Relaxed surfaces of Sc2Se3 (Fddd)

Miller indices refer to the conventional cell with roughly a = 7.7 Å, b = 10.9 Å, c = 23.1 Å. A slab's termination, or an adsorbate's site, needn't be the most stable one. Unless it was free, the lattice is the bulk crystal's, which may come from another functional.

A (010) slab with N added as an adsorbate (1 N, 16 Sc and 24 Se atoms, net moment 1 μB), relaxed in RPBE with the first 20 atoms held:
41
Lattice="7.8629 0 0 -3.9314 11.7174 0 0 0 23.2926" pbc="T T F"
Se 6.732 1.095 5.861
Se -0.835 4.764 5.861
Se 3.042 1.089 6.249
Se 2.855 4.77 6.249
Se -0.843 8.8 6.215
Se 2.809 8.776 6.215
Sc 0.928 6.834 6.412
Sc 1.038 10.742 6.412
Sc 0.86 2.85 6.459
Sc 5.037 3.009 6.459
Sc -1.008 8.779 8.867
Sc 2.974 8.797 8.867
Sc 2.944 0.989 9.002
Sc 2.953 4.869 9.002
Se 1.023 6.865 9.02
Se 0.943 10.711 9.02
Se 1.028 2.924 9.082
Se 4.869 2.934 9.082
Se 4.869 6.872 9.053
Se -2.903 10.704 9.053
Se 6.906 0.962 11.719
Se -1.009 4.829 11.696
Se -0.954 8.865 11.674
Se 2.884 1.044 11.77
Se 3.007 4.818 11.785
Sc 5.04 6.897 11.837
Se 3.027 8.737 11.757
Sc -2.929 10.694 11.764
Sc 4.897 2.92 11.861
Sc 0.958 2.95 11.942
N 5.512 6.951 13.868
Sc 6.739 0.668 14.307
Sc -1.132 5.258 14.328
Sc -1.052 8.614 14.344
Sc 2.832 8.655 14.401
Se -3.034 10.619 14.509
Se 0.439 2.909 14.637
Se 5.242 2.916 14.593
Se 0.882 6.865 14.925
Se 1.09 10.495 14.985
Se 4.916 7.117 15.697

A (010) slab with N added as an adsorbate (1 N, 16 Sc and 24 Se atoms, net moment 1 μB), relaxed in RPBE with the first 20 atoms held:
41
Lattice="7.8629 0 0 -3.9314 11.7174 0 0 0 23.2926" pbc="T T F"
Se 6.732 1.095 5.861
Se -0.835 4.764 5.861
Se 3.042 1.089 6.249
Se 2.855 4.77 6.249
Se -0.843 8.8 6.215
Se 2.809 8.776 6.215
Sc 0.928 6.834 6.412
Sc 1.038 10.742 6.412
Sc 0.86 2.85 6.459
Sc 5.037 3.009 6.459
Sc -1.008 8.779 8.867
Sc 2.974 8.797 8.867
Sc 2.944 0.989 9.002
Sc 2.953 4.869 9.002
Se 1.023 6.865 9.02
Se 0.943 10.711 9.02
Se 1.028 2.924 9.082
Se 4.869 2.934 9.082
Se 4.869 6.872 9.053
Se -2.903 10.704 9.053
Se 2.899 1.014 11.748
Se 3 4.847 11.734
Se -1.04 8.81 11.73
Se 2.972 8.775 11.679
Se 6.937 1.03 11.813
Se -1.027 4.86 11.754
Sc 4.915 6.86 11.803
Sc -2.972 10.719 11.806
Sc 4.9 2.918 11.923
Sc 1.03 2.976 11.895
Sc 2.649 8.627 14.291
Sc 7.016 1.134 14.423
Sc -0.965 4.929 14.371
Sc -0.817 8.87 14.379
Se 4.975 6.91 14.52
Se 0.934 3.038 14.57
Se 5.069 2.964 14.587
Se -3.187 10.561 14.569
N 1.03 9.844 14.651
Se 0.782 6.843 15.083
Se 0.89 11.468 15.48

A (010) slab with N added as an adsorbate (1 N, 16 Sc and 24 Se atoms, net moment 0.7 μB), relaxed in RPBE with the first 20 atoms held:
41
Lattice="7.8629 0 0 -3.9314 11.7174 0 0 0 23.2926" pbc="T T F"
Se 6.732 1.095 5.861
Se -0.835 4.764 5.861
Se 3.042 1.089 6.249
Se 2.855 4.77 6.249
Se -0.843 8.8 6.215
Se 2.809 8.776 6.215
Sc 0.928 6.834 6.412
Sc 1.038 10.742 6.412
Sc 0.86 2.85 6.459
Sc 5.037 3.009 6.459
Sc -1.008 8.779 8.867
Sc 2.974 8.797 8.867
Sc 2.944 0.989 9.002
Sc 2.953 4.869 9.002
Se 1.023 6.865 9.02
Se 0.943 10.711 9.02
Se 1.028 2.924 9.082
Se 4.869 2.934 9.082
Se 4.869 6.872 9.053
Se -2.903 10.704 9.053
Se 2.893 1.03 11.744
Se -1.021 4.844 11.736
Se 2.996 4.839 11.743
Se -1.005 8.791 11.681
Se 3.025 8.781 11.71
Se 6.908 0.981 11.756
Sc 4.935 6.832 11.821
Sc -2.925 10.735 11.794
Sc 4.884 2.915 11.92
Sc 0.919 2.929 12.011
N 0.445 2.94 14.023
Sc 2.906 8.712 14.344
Sc -0.756 8.887 14.306
Sc 7.018 1.144 14.394
Sc -0.77 4.734 14.384
Se 5.11 6.96 14.537
Se -2.955 10.657 14.522
Se 5.054 2.947 14.57
Se 0.922 6.936 14.856
Se 1.229 10.636 14.899
Se 0.679 2.912 15.866

A (010) slab (16 Sc and 24 Se atoms), relaxed in RPBE with the first 20 atoms held:
40
Lattice="7.8629 0 0 -3.9314 11.7174 0 0 0 23.2926" pbc="T T F"
Se 6.732 1.095 5.861
Se -0.835 4.764 5.861
Se 3.042 1.089 6.249
Se 2.855 4.77 6.249
Se -0.843 8.8 6.215
Se 2.809 8.776 6.215
Sc 0.928 6.834 6.412
Sc 1.038 10.742 6.412
Sc 0.86 2.85 6.459
Sc 5.037 3.009 6.459
Sc -1.008 8.779 8.867
Sc 2.974 8.797 8.867
Sc 2.944 0.989 9.002
Sc 2.953 4.869 9.002
Se 1.023 6.865 9.02
Se 0.943 10.711 9.02
Se 1.028 2.924 9.082
Se 4.869 2.934 9.082
Se 4.869 6.872 9.053
Se -2.903 10.704 9.053
Se 2.903 1.014 11.739
Se 2.995 4.845 11.739
Se -1.028 8.794 11.712
Se 2.994 8.782 11.712
Se 6.92 1.007 11.775
Se -1.023 4.852 11.774
Sc 4.911 6.847 11.79
Sc -2.945 10.728 11.79
Sc 1.009 2.939 11.926
Sc 4.889 2.92 11.928
Sc 2.828 8.708 14.335
Sc -0.86 8.869 14.334
Sc 6.827 0.977 14.383
Sc -0.928 4.883 14.383
Se 5.009 6.948 14.543
Se -3.041 10.629 14.543
Se 0.843 2.917 14.58
Se 5.056 2.943 14.58
Se 0.834 6.956 14.937
Se 1.135 10.621 14.938

A (001) slab with N added as an adsorbate (1 N, 8 Sc and 12 Se atoms, net moment 1 μB), relaxed in RPBE with the first 13 atoms held:
21
Lattice="6.7873 0 0 -2.2329 6.4095 0 0 0 24.6257" pbc="T T F"
Se 0.411 3.311 6.153
Se 3.027 6.304 6.153
Sc -1.675 4.807 6.578
Sc -0.558 1.602 8.02
Sc 1.719 4.807 8.022
Se 1.69 0.025 8.224
Se 3.981 3.18 8.224
Se 0.566 3.27 10
Se 2.872 6.344 10
Sc -1.675 4.807 10.216
Sc 1.719 4.807 11.909
Se 3.96 3.27 12.126
Se -0.522 6.344 12.126
Se 5.114 0.066 13.9
Se 0.578 3.167 13.925
Sc 5.052 4.781 14.136
Sc 2.893 1.739 14.167
N 3.623 3.478 15.285
Sc 1.827 4.771 15.554
Se -0.313 6.307 15.955
Se 3.586 3.542 17.137

A (001) slab with N added as an adsorbate (1 N, 8 Sc and 12 Se atoms, net moment 1 μB), relaxed in RPBE with the first 13 atoms held:
21
Lattice="6.7873 0 0 -2.2329 6.4095 0 0 0 24.6257" pbc="T T F"
Se 0.411 3.311 6.153
Se 3.027 6.304 6.153
Sc -1.675 4.807 6.578
Sc -0.558 1.602 8.02
Sc 1.719 4.807 8.022
Se 1.69 0.025 8.224
Se 3.981 3.18 8.224
Se 0.566 3.27 10
Se 2.872 6.344 10
Sc -1.675 4.807 10.216
Sc 1.719 4.807 11.909
Se 3.96 3.27 12.126
Se -0.522 6.344 12.126
Se 0.558 3.099 13.774
Se 5.058 0.007 13.961
Sc 5.13 4.715 14.089
Sc 2.643 1.325 14.37
Sc 1.61 4.725 15.446
N -0.15 5.886 15.419
Se 3.749 3.29 16.012
Se 1.129 0.583 16.534

A (001) slab with N added as an adsorbate (1 N, 8 Sc and 12 Se atoms, net moment 0.6 μB), relaxed in RPBE with the first 13 atoms held:
21
Lattice="6.7873 0 0 -2.2329 6.4095 0 0 0 24.6257" pbc="T T F"
Se 0.411 3.311 6.153
Se 3.027 6.304 6.153
Sc -1.675 4.807 6.578
Sc -0.558 1.602 8.02
Sc 1.719 4.807 8.022
Se 1.69 0.025 8.224
Se 3.981 3.18 8.224
Se 0.566 3.27 10
Se 2.872 6.344 10
Sc -1.675 4.807 10.216
Sc 1.719 4.807 11.909
Se 3.96 3.27 12.126
Se -0.522 6.344 12.126
Se 5.033 0.948 13.515
N 2.842 5.523 13.836
Se 0.431 3.258 13.878
Sc 4.858 4.867 14.112
Sc 2.526 1.687 14.187
Sc 1.692 4.91 15.403
Se -0.475 6.333 15.968
Se 3.663 3.339 16.051

A (001) slab (8 Sc and 12 Se atoms), relaxed in RPBE with the first 13 atoms held:
20
Lattice="6.7873 0 0 -2.2329 6.4095 0 0 0 24.6257" pbc="T T F"
Se 0.411 3.311 6.153
Se 3.027 6.304 6.153
Sc -1.675 4.807 6.578
Sc -0.558 1.602 8.02
Sc 1.719 4.807 8.022
Se 1.69 0.025 8.224
Se 3.981 3.18 8.224
Se 0.566 3.27 10
Se 2.872 6.344 10
Sc -1.675 4.807 10.216
Sc 1.719 4.807 11.909
Se 3.96 3.27 12.126
Se -0.522 6.344 12.126
Se 5.086 0.024 13.901
Se 0.591 3.179 13.903
Sc 2.839 1.602 14.107
Sc -1.671 4.805 14.104
Sc 1.724 4.806 15.547
Se 3.811 3.307 15.97
Se -0.363 6.301 15.973

A (010) slab with O added as an adsorbate (1 O, 16 Sc and 24 Se atoms), relaxed in r2SCAN with the first 20 atoms held:
41
Lattice="7.7237 0 0 -3.8619 11.5384 0 0 0 23.1196" pbc="T T F"
Se 1.091 6.83 5.875
Se 0.84 10.477 5.875
Se 1.084 2.868 6.19
Se 4.709 2.902 6.19
Se 4.743 6.831 6.226
Se -2.812 10.477 6.226
Sc 2.952 0.962 6.367
Sc 2.84 4.807 6.367
Sc -0.853 8.572 6.428
Sc 2.783 8.736 6.428
Sc 0.943 2.9 8.817
Sc 4.85 2.869 8.817
Sc 4.827 6.733 8.949
Sc -2.896 10.575 8.949
Se 2.871 0.981 8.958
Se 6.793 0.985 8.971
Se -1 4.784 8.971
Se 2.922 4.788 8.958
Se -0.995 8.647 9.019
Se 2.925 8.661 9.019
Se 0.941 2.878 11.561
Se 4.864 2.906 11.587
Se -2.955 10.54 11.645
Sc 6.749 0.996 11.705
Sc -0.948 4.789 11.677
Se 0.933 6.778 11.747
Se 4.866 6.759 11.67
Sc 2.906 8.595 11.747
Se 1.007 10.556 11.69
Sc -0.997 8.72 11.788
Sc 1.314 2.871 14.156
Sc 4.526 3.027 14.208
O 2.858 3.938 14.213
Sc 0.86 10.756 14.293
Se 6.664 1.077 14.351
Se -0.792 4.674 14.441
Sc 0.715 6.88 14.361
Se -0.955 8.82 14.43
Se 2.879 8.907 14.487
Se 3.01 1.018 15.029
Se 2.677 7.068 15.958

A (010) slab with O added as an adsorbate (1 O, 16 Sc and 24 Se atoms), relaxed in r2SCAN with the first 20 atoms held:
41
Lattice="7.7237 0 0 -3.8619 11.5384 0 0 0 23.1196" pbc="T T F"
Se 1.091 6.83 5.875
Se 0.84 10.477 5.875
Se 1.084 2.868 6.19
Se 4.709 2.902 6.19
Se 4.743 6.831 6.226
Se -2.812 10.477 6.226
Sc 2.952 0.962 6.367
Sc 2.84 4.807 6.367
Sc -0.853 8.572 6.428
Sc 2.783 8.736 6.428
Sc 0.943 2.9 8.817
Sc 4.85 2.869 8.817
Sc 4.827 6.733 8.949
Sc -2.896 10.575 8.949
Se 2.871 0.981 8.958
Se 6.793 0.985 8.971
Se -1 4.784 8.971
Se 2.922 4.788 8.958
Se -0.995 8.647 9.019
Se 2.925 8.661 9.019
Se 0.928 2.874 11.612
Se 4.845 2.891 11.601
Se -2.936 10.556 11.642
Se 1.009 10.562 11.628
Sc 6.746 0.951 11.675
Sc -0.969 4.808 11.68
Se 0.93 6.738 11.728
Se 4.892 6.782 11.668
Sc 2.913 8.631 11.793
Sc -0.943 8.711 11.798
O -0.623 8.987 13.757
Sc 1.021 2.751 14.199
Sc 4.7 2.913 14.184
Sc 1.078 6.651 14.347
Sc 0.779 10.437 14.268
Se 6.626 1.023 14.397
Se -0.912 4.691 14.397
Se 2.782 8.646 14.396
Se 2.98 1.017 14.72
Se 2.737 4.65 14.828
Se -0.664 8.457 15.535

A (010) slab with O added as an adsorbate (1 O, 16 Sc and 24 Se atoms), relaxed in r2SCAN with the first 20 atoms held:
41
Lattice="7.7237 0 0 -3.8619 11.5384 0 0 0 23.1196" pbc="T T F"
Se 1.091 6.83 5.875
Se 0.84 10.477 5.875
Se 1.084 2.868 6.19
Se 4.709 2.902 6.19
Se 4.743 6.831 6.226
Se -2.812 10.477 6.226
Sc 2.952 0.962 6.367
Sc 2.84 4.807 6.367
Sc -0.853 8.572 6.428
Sc 2.783 8.736 6.428
Sc 0.943 2.9 8.817
Sc 4.85 2.869 8.817
Sc 4.827 6.733 8.949
Sc -2.896 10.575 8.949
Se 2.871 0.981 8.958
Se 6.793 0.985 8.971
Se -1 4.784 8.971
Se 2.922 4.788 8.958
Se -0.995 8.647 9.019
Se 2.925 8.661 9.019
Se 0.941 2.938 11.554
Se -2.909 10.538 11.631
Sc 6.823 0.969 11.662
Se 4.865 2.845 11.663
Sc -1 4.819 11.669
Se 0.957 6.748 11.682
Se 4.868 6.771 11.653
Se 1.001 10.592 11.71
Sc -0.955 8.672 11.824
Sc 2.922 8.656 11.812
Sc 1.007 2.982 14.14
Sc 4.806 2.794 14.272
Sc 1.091 6.732 14.27
Sc 0.92 10.642 14.314
Se 6.97 0.987 14.36
Se -0.939 4.767 14.403
Se 2.812 8.685 14.443
Se -0.776 8.614 14.454
Se 2.237 0.766 14.778
Se 2.883 4.616 14.79
O 4.165 0.996 14.894
